Relaxed structures from a DFT study of As on Ga's site at the As core of the 90° Shockley partial in GaAs (F-43m)

They can include metastable forms and reference structures, such as a clean host or a free molecule. Learned potentials proposed many of the starting structures, and made any amorphous part.

The defect in the dipole's cell (As289Ga287, charge +2), relaxed in r2SCAN:
576
Lattice="19.6274 -19.6999 0.0151 21.968 19.6999 -0.0305 0 0 16.0337" pbc="T T T"
As 20.438 -16.823 0.015
Ga 22.728 -15.989 0.015
As 15.677 -13.531 0.011
As 22.624 -13.537 0.008
Ga 17.999 -12.708 0.014
As 10.984 -10.269 0.027
As 17.968 -10.249 0.009
Ga 20.287 -9.432 0.006
As 20.32 -6.974 0.004
Ga 22.638 -6.152 -0.002
Ga 29.491 -6.215 0.01
Ga 8.602 -6.132 0.018
Ga 15.701 -6.146 0.002
As 29.53 -3.768 -0.006
As 36.2 -3.76 0.005
As 8.512 -3.667 0.021
As 15.824 -3.687 -0.001
Ga 3.814 -2.872 0.019
Ga 18.184 -2.871 0
As 18.52 -0.425 -0.002
Ga 35.812 0.321 -0.008
Ga 1.109 0.422 0.028
As 21.14 2.875 -0.01
As 14.355 3.002 -0.005
Ga 37.738 3.713 -0.015
Ga 16.645 3.757 -0.007
As 30.603 6.096 0.023
As 16.711 6.19 0.001
As 23.583 6.164 -0.008
Ga 32.944 6.937 0.007
Ga 19.006 6.997 -0.007
Ga 25.915 6.973 -0.005
As 12.134 9.414 -0.016
As 19.024 9.443 -0.002
As 25.95 9.435 -0.004
Ga 14.431 10.212 0.02
Ga 21.322 10.268 -0.008
Ga 28.276 10.253 0.008
As 21.282 12.724 -0.008
As 28.251 12.721 -0.004
Ga 16.675 13.496 -0.005
Ga 23.585 13.543 -0.009
As 23.474 16.002 -0.014
Ga 18.829 16.808 -0.008
As 3.462 -0.418 0.074
Ga 7.903 0.424 0.07
Ga 30.578 3.61 0.057
As 14.4 12.648 0.058
Ga 31.831 -3.047 0.18
Ga 13.9 0.62 0.245
As 32.362 -0.672 0.61
Ga 11.627 0.619 1.333
Ga 12.176 -6.066 1.95
As 12.235 -3.578 1.865
As 28.745 -0.484 1.934
As 34.469 -0.464 1.877
Ga 24.322 0.427 1.921
Ga 39.273 0.476 1.943
As 10.969 2.936 1.903
Ga 34.112 3.504 1.936
Ga 8.705 7.016 1.948
As 16.985 -16.785 2.012
Ga 19.299 -15.975 2.019
As 19.176 -13.525 2.014
As 26.047 -13.501 1.99
Ga 14.467 -12.748 2.013
Ga 21.48 -12.706 2.01
As 14.464 -10.265 2.012
As 21.44 -10.254 2.007
As 28.308 -10.256 1.988
Ga 30.616 -9.503 1.997
Ga 9.819 -9.404 2.03
Ga 16.8 -9.436 2.016
Ga 23.741 -9.43 2.005
As 30.604 -7.079 1.999
As 16.838 -6.967 2.019
As 23.764 -6.98 2.002
As 9.83 -6.91 2.018
Ga 19.175 -6.153 2.01
Ga 26.068 -6.177 1.995
As 5.028 -3.677 2.029
As 19.3 -3.692 2.014
As 26.153 -3.723 1.99
Ga 21.638 -2.858 1.996
Ga 28.455 -2.94 1.998
Ga 35.04 -2.855 1.963
Ga 14.671 -2.825 1.983
As 21.963 -0.41 1.975
Ga 17.483 0.43 2.019
As 4.246 2.875 2.002
As 17.715 2.88 2
As 24.634 2.873 1.978
Ga 20.024 3.708 1.996
Ga 27.009 3.666 1.984
Ga 6.496 3.764 1.963
Ga 13.216 3.826 1.975
As 34.109 6.032 2.007
As 27.089 6.135 1.993
As 13.271 6.242 2.001
As 20.129 6.161 1.997
Ga 29.437 6.937 2.031
Ga 15.578 6.99 2.006
Ga 22.439 6.99 1.996
As 15.581 9.425 2.019
As 22.474 9.448 1.998
As 29.464 9.425 2.012
Ga 17.872 10.247 2.002
Ga 24.79 10.267 1.998
As 17.831 12.695 1.996
As 24.764 12.729 1.996
Ga 20.118 13.527 1.998
Ga 27.082 13.559 2.002
As 20.005 15.985 1.989
Ga 22.286 16.816 1.989
As 21.964 19.278 2.005
Ga 32.888 -6.288 2.1
Ga 7.348 -2.812 2.064
As 15.178 -0.405 2.064
Ga 4.649 0.432 2.062
As 31.682 2.738 2.105
As 32.851 -3.864 2.206
As 7.035 -0.355 2.2
Ga 31.012 0.352 2.361
As 11.757 -0.369 3.671
As 36.212 -3.736 3.949
Ga 11.171 -2.77 3.921
Ga 27.631 0.401 3.896
Ga 9.862 3.814 3.935
As 9.849 6.239 3.946
As 20.453 -16.817 4.024
Ga 22.74 -15.982 4.02
As 15.695 -13.497 4.02
As 22.623 -13.535 4.016
Ga 18.022 -12.697 4.019
Ga 24.912 -12.713 4.008
As 10.984 -10.274 4.027
As 24.868 -10.27 4.007
As 17.979 -10.244 4.016
Ga 27.162 -9.473 3.996
Ga 13.304 -9.396 4.009
Ga 20.297 -9.431 4.012
As 20.327 -6.976 4.009
As 27.158 -7.042 4
As 13.324 -6.905 3.988
Ga 29.468 -6.329 4.001
Ga 15.679 -6.116 4.021
Ga 22.64 -6.15 4.004
Ga 8.674 -6.025 4.029
As 29.458 -3.916 3.988
As 22.753 -3.695 3.999
As 15.773 -3.647 4.03
As 8.696 -3.512 4.032
Ga 3.796 -2.886 4.023
Ga 18.155 -2.852 4.013
Ga 25.068 -2.876 3.991
As 3.471 -0.427 4.021
As 25.331 -0.423 3.967
As 38.257 -0.435 3.989
Ga 1.151 0.434 4.006
Ga 20.86 0.428 4.007
As 28.145 2.823 4.011
As 14.293 2.885 3.963
As 21.151 2.876 3.996
As 35.436 2.909 3.98
As 7.579 2.993 3.99
Ga 16.59 3.699 4
Ga 23.487 3.706 3.986
Ga 37.796 3.764 3.99
As 16.685 6.149 4.009
As 23.596 6.166 3.994
Ga 32.942 6.93 4.003
Ga 12.141 7.026 4.003
Ga 18.986 6.972 4.001
Ga 25.927 6.985 3.994
As 12.131 9.45 4.004
As 19.013 9.424 4.002
As 25.97 9.455 3.998
Ga 14.442 10.205 4.03
Ga 21.313 10.253 4.002
Ga 28.302 10.29 4.007
As 21.276 12.71 4.001
As 28.307 12.777 4
Ga 16.686 13.506 3.995
Ga 23.58 13.527 3.997
As 23.466 15.984 3.989
Ga 18.85 16.764 4.009
As 18.503 -0.406 4.059
Ga 14.061 0.422 4.058
Ga 30.567 3.604 4.103
As 30.597 6.09 4.061
As 14.423 12.634 4.063
Ga 31.673 -3.042 4.207
Ga 8.056 0.609 4.262
As 31.158 -0.634 4.717
As 36.439 0.929 5.035
Ga 10.328 0.613 5.358
As 28.859 -0.621 5.742
As 34.747 -0.528 5.941
As 10.948 2.932 5.917
As 17.018 -16.812 6.026
Ga 19.312 -15.969 6.033
As 19.178 -13.521 6.029
As 26.049 -13.499 6.025
Ga 14.517 -12.692 6.032
Ga 21.482 -12.706 6.024
As 21.438 -10.255 6.019
As 28.312 -10.253 6
As 14.487 -10.228 6.013
Ga 30.615 -9.477 6.025
Ga 9.818 -9.408 6.03
Ga 16.819 -9.42 6.019
Ga 23.738 -9.435 6.01
As 16.853 -6.961 6.012
As 23.757 -6.987 6.01
As 30.607 -7.048 6.029
As 9.829 -6.914 6.03
Ga 26.062 -6.199 6.005
Ga 12.173 -6.066 6.011
Ga 19.186 -6.149 6.012
As 26.126 -3.753 6.003
As 5.007 -3.702 6.021
As 19.308 -3.693 6.007
As 12.226 -3.573 6.006
Ga 28.426 -3.023 5.971
Ga 35.121 -3.012 5.981
Ga 21.644 -2.862 6.005
Ga 7.32 -2.836 6.019
As 21.964 -0.414 6.008
Ga 4.496 0.437 6.05
Ga 24.286 0.441 5.986
Ga 39.414 0.429 5.999
As 4.24 2.888 6.015
As 17.698 2.871 6.007
As 24.616 2.884 5.998
Ga 13.239 3.732 5.972
Ga 20.018 3.697 5.999
Ga 26.975 3.698 5.988
Ga 6.505 3.765 6.022
As 13.261 6.174 5.991
As 20.125 6.154 6.004
As 27.076 6.158 6.006
As 34.161 6.168 6.017
Ga 8.711 7.012 5.967
Ga 15.56 6.971 6.013
Ga 22.438 6.979 5.999
Ga 29.421 6.964 6.039
As 15.577 9.41 6.03
As 22.472 9.438 6.004
As 29.458 9.442 6.019
Ga 17.869 10.238 6.003
Ga 24.788 10.254 6.003
As 17.837 12.688 5.995
As 24.757 12.716 6.001
Ga 20.125 13.522 6.008
Ga 27.074 13.538 5.999
As 20.025 15.981 6.012
Ga 22.316 16.808 6.003
As 22.092 19.272 6.014
Ga 32.904 -6.282 6.079
As 32.875 -3.843 6.148
Ga 14.637 -2.795 6.057
As 6.792 -0.414 6.103
Ga 17.332 0.429 6.063
As 31.918 2.857 6.13
Ga 34.26 3.713 6.057
As 14.933 -0.342 6.193
Ga 32.519 0.483 6.416
As 10.194 -0.4 7.681
Ga 10.83 -2.798 7.923
As 25.491 -0.419 7.923
Ga 27.886 0.417 7.872
Ga 9.875 3.782 7.935
As 20.455 -16.819 8.043
Ga 22.74 -15.983 8.039
As 15.684 -13.544 8.031
As 22.632 -13.531 8.028
Ga 18.003 -12.709 8.033
Ga 24.911 -12.671 8.019
As 10.981 -10.254 8.041
As 17.97 -10.249 8.028
As 24.882 -10.231 8.016
Ga 13.313 -9.418 8.021
Ga 20.289 -9.431 8.023
Ga 27.186 -9.433 8.004
As 20.322 -6.972 8.021
As 27.202 -6.987 8.011
As 13.353 -6.944 7.996
Ga 29.507 -6.2 8.026
Ga 8.601 -6.131 8.036
Ga 15.701 -6.144 8.02
Ga 22.64 -6.15 8.015
As 36.242 -3.788 8.008
As 8.511 -3.667 8.04
As 15.823 -3.685 8.016
As 22.757 -3.69 8.011
As 29.562 -3.743 8.013
Ga 3.825 -2.877 8.041
Ga 18.183 -2.87 8.017
Ga 25.078 -2.862 8
As 18.519 -0.424 8.015
As 38.236 -0.431 7.974
Ga 35.885 0.317 7.966
Ga 20.844 0.431 7.997
As 35.457 2.79 8.027
As 7.629 2.891 8.006
As 21.14 2.877 8.007
As 28.182 2.856 7.968
As 14.353 3.002 8.01
Ga 23.474 3.712 8.002
Ga 37.769 3.692 8.005
Ga 16.644 3.756 8.009
As 30.601 6.106 8.041
As 9.842 6.211 7.966
As 16.711 6.19 8.016
As 23.583 6.166 8.009
Ga 12.142 6.986 7.993
Ga 19.005 7 8.007
Ga 25.914 6.975 8.013
Ga 32.938 6.958 8.023
As 12.136 9.414 8
As 19.023 9.447 8.011
As 25.949 9.437 8.014
Ga 14.433 10.21 8.035
Ga 21.324 10.263 8.01
Ga 28.276 10.254 8.025
As 21.287 12.718 8.013
As 28.251 12.722 8.013
Ga 16.694 13.467 8.005
Ga 23.592 13.535 8.011
As 23.488 15.991 8.012
Ga 18.865 16.807 8.012
As 3.507 -0.418 8.104
Ga 1.172 0.431 8.079
Ga 7.9 0.425 8.095
Ga 30.584 3.622 8.091
As 14.407 12.649 8.073
Ga 31.875 -3.02 8.212
Ga 13.899 0.62 8.259
As 32.433 -0.628 8.709
Ga 11.624 0.618 9.356
As 34.681 -0.637 9.843
As 12.235 -3.577 9.882
As 28.769 -0.477 9.939
Ga 24.32 0.429 9.938
As 10.969 2.936 9.922
As 16.993 -16.82 10.037
Ga 19.294 -15.981 10.042
As 19.173 -13.531 10.034
As 26.047 -13.501 10.009
Ga 14.473 -12.75 10.033
Ga 21.477 -12.708 10.028
As 14.467 -10.266 10.028
As 21.44 -10.256 10.024
As 28.307 -10.258 10.005
Ga 30.616 -9.509 10.014
Ga 9.816 -9.399 10.049
Ga 16.8 -9.435 10.033
Ga 23.741 -9.43 10.022
As 30.602 -7.086 10.016
As 16.839 -6.966 10.036
As 23.766 -6.979 10.018
As 9.829 -6.906 10.037
Ga 19.175 -6.153 10.027
Ga 26.071 -6.174 10.011
Ga 12.176 -6.065 9.968
As 19.299 -3.692 10.03
As 26.16 -3.717 10.004
Ga 35.096 -3.05 10.029
Ga 21.637 -2.858 10.012
Ga 28.466 -2.935 10.013
Ga 14.671 -2.824 10
As 21.962 -0.409 9.992
Ga 17.482 0.432 10.034
Ga 39.28 0.429 10.003
As 4.247 2.874 10.029
As 17.714 2.881 10.016
As 24.634 2.875 9.994
Ga 34.158 3.566 10.015
Ga 20.022 3.711 10.012
Ga 27.009 3.668 10.003
Ga 6.496 3.764 9.986
Ga 13.215 3.826 9.993
As 27.088 6.138 10.01
As 34.104 6.068 10.012
As 13.271 6.241 10.018
As 20.127 6.164 10.014
Ga 8.705 7.014 9.966
Ga 15.579 6.988 10.022
Ga 22.438 6.99 10.015
As 15.583 9.422 10.035
As 22.473 9.447 10.018
As 29.462 9.429 10.03
Ga 17.874 10.243 10.02
Ga 24.789 10.266 10.018
As 17.835 12.69 10.022
As 24.765 12.728 10.02
Ga 20.121 13.524 10.017
Ga 27.083 13.557 10.023
As 20.012 15.979 10.015
Ga 22.293 16.814 10.01
As 21.979 19.273 10.014
Ga 32.888 -6.313 10.12
As 5.03 -3.679 10.054
Ga 7.35 -2.813 10.086
As 15.177 -0.404 10.08
Ga 4.659 0.432 10.101
As 31.706 2.767 10.135
Ga 29.435 6.941 10.052
As 32.845 -3.886 10.236
As 7.042 -0.355 10.229
Ga 31.013 0.393 10.426
As 11.763 -0.371 11.69
Ga 11.173 -2.77 11.939
As 38.079 -0.433 11.946
Ga 27.637 0.401 11.904
As 20.441 -16.823 12.047
Ga 22.729 -15.987 12.043
As 15.678 -13.543 12.034
As 22.617 -13.54 12.034
Ga 17.999 -12.717 12.034
Ga 24.907 -12.717 12.026
As 10.983 -10.269 12.044
As 17.971 -10.259 12.032
As 24.863 -10.274 12.024
Ga 27.158 -9.478 12.013
Ga 13.304 -9.397 12.024
Ga 20.289 -9.439 12.028
As 20.324 -6.982 12.025
As 27.153 -7.047 12.016
As 13.324 -6.906 12.004
Ga 29.463 -6.34 12.019
Ga 22.637 -6.154 12.02
Ga 15.679 -6.116 12.037
Ga 8.674 -6.024 12.049
As 29.452 -3.926 12.001
As 36.232 -3.772 12.049
As 22.751 -3.698 12.013
As 15.773 -3.646 12.047
Ga 3.789 -2.885 12.045
Ga 18.155 -2.852 12.03
Ga 25.066 -2.877 12.004
As 3.45 -0.428 12.048
As 25.335 -0.423 11.978
Ga 1.119 0.424 12.039
Ga 20.859 0.428 12.023
Ga 35.697 0.422 11.951
As 28.146 2.824 12.027
As 14.293 2.884 11.98
As 21.149 2.877 12.012
As 35.418 2.86 12.008
As 7.58 2.991 12.01
Ga 16.59 3.698 12.017
Ga 23.485 3.706 12.002
Ga 37.756 3.7 11.998
Ga 9.862 3.811 11.955
As 16.685 6.149 12.026
As 9.848 6.236 11.964
As 23.595 6.166 12.012
Ga 32.94 6.937 12.025
Ga 12.14 7.021 12.02
Ga 18.985 6.972 12.02
Ga 25.927 6.984 12.013
As 12.129 9.444 12.022
As 19.011 9.424 12.024
As 25.97 9.454 12.017
Ga 14.441 10.193 12.047
Ga 21.311 10.255 12.022
Ga 28.301 10.291 12.027
As 21.272 12.711 12.023
As 28.307 12.777 12.02
Ga 16.688 13.481 12.034
Ga 23.575 13.531 12.019
As 23.459 15.988 12.017
Ga 18.846 16.815 12.009
As 8.697 -3.511 12.054
As 18.502 -0.406 12.076
Ga 14.063 0.421 12.075
Ga 30.569 3.608 12.131
As 30.595 6.094 12.079
As 14.422 12.618 12.083
Ga 31.663 -3.056 12.238
Ga 8.061 0.608 12.292
As 31.143 -0.648 12.727
Ga 10.326 0.612 13.371
As 28.849 -0.632 13.755
As 10.95 2.93 13.934
As 16.956 -16.824 14.042
Ga 19.268 -15.994 14.045
As 19.159 -13.54 14.043
As 26.045 -13.502 14.042
Ga 14.505 -12.704 14.036
Ga 21.466 -12.72 14.039
As 21.429 -10.266 14.035
As 28.307 -10.259 14.017
As 14.484 -10.237 14.026
Ga 30.609 -9.485 14.042
Ga 16.814 -9.426 14.033
Ga 23.73 -9.443 14.026
As 30.598 -7.059 14.047
As 16.851 -6.965 14.028
As 23.75 -6.995 14.026
As 9.831 -6.917 14.049
Ga 19.184 -6.152 14.028
Ga 26.055 -6.206 14.021
Ga 12.174 -6.067 14.028
As 26.115 -3.76 14.015
As 5.004 -3.702 14.039
As 19.307 -3.695 14.023
As 12.228 -3.574 14.024
Ga 28.414 -3.035 13.984
Ga 21.644 -2.864 14.02
Ga 35.068 -2.94 14.032
Ga 7.316 -2.832 14.037
As 34.771 -0.483 13.971
As 21.965 -0.415 14.023
Ga 24.288 0.439 13.999
Ga 39.215 0.419 13.983
As 4.237 2.884 14.032
As 17.698 2.871 14.025
As 24.614 2.882 14.014
Ga 13.239 3.73 13.99
Ga 20.017 3.696 14.016
Ga 26.973 3.694 14.004
Ga 34.228 3.685 14.046
Ga 6.502 3.763 14.038
As 34.154 6.147 14.028
As 13.26 6.172 14.009
As 20.125 6.153 14.021
As 27.078 6.155 14.023
Ga 8.708 7.007 13.983
Ga 15.56 6.968 14.032
Ga 22.438 6.979 14.017
As 22.471 9.438 14.022
As 29.458 9.442 14.038
Ga 17.868 10.234 14.029
Ga 24.787 10.255 14.021
As 17.832 12.681 14.034
As 24.754 12.717 14.02
Ga 20.112 13.534 14.024
Ga 27.071 13.538 14.018
As 19.999 15.993 14.022
Ga 22.282 16.826 14.018
As 21.957 19.284 14.006
Ga 9.82 -9.412 14.05
Ga 32.895 -6.297 14.094
Ga 14.637 -2.795 14.074
As 6.779 -0.413 14.121
Ga 4.484 0.431 14.07
Ga 17.331 0.429 14.081
As 31.901 2.817 14.14
Ga 29.423 6.964 14.059
As 15.576 9.407 14.05
As 32.859 -3.871 14.167
As 14.934 -0.342 14.211
Ga 32.521 0.425 14.417
As 10.196 -0.399 15.692
Ga 10.829 -2.797 15.939
As 25.488 -0.424 15.938
Ga 27.884 0.41 15.892
Ga 9.876 3.782 15.95
Ga 24.905 -12.678 16.034
As 24.875 -10.239 16.032
Ga 13.312 -9.423 16.034
Ga 27.177 -9.442 16.021
As 27.19 -7 16.028
As 13.353 -6.947 16.012
As 22.755 -3.692 16.027
Ga 25.076 -2.866 16.017
As 38.161 -0.435 16.016
Ga 20.846 0.429 16.013
As 28.177 2.849 15.983
As 35.443 2.795 16.01
As 7.631 2.89 16.019
Ga 23.474 3.71 16.018
As 9.842 6.21 15.982
Ga 12.141 6.987 16.01
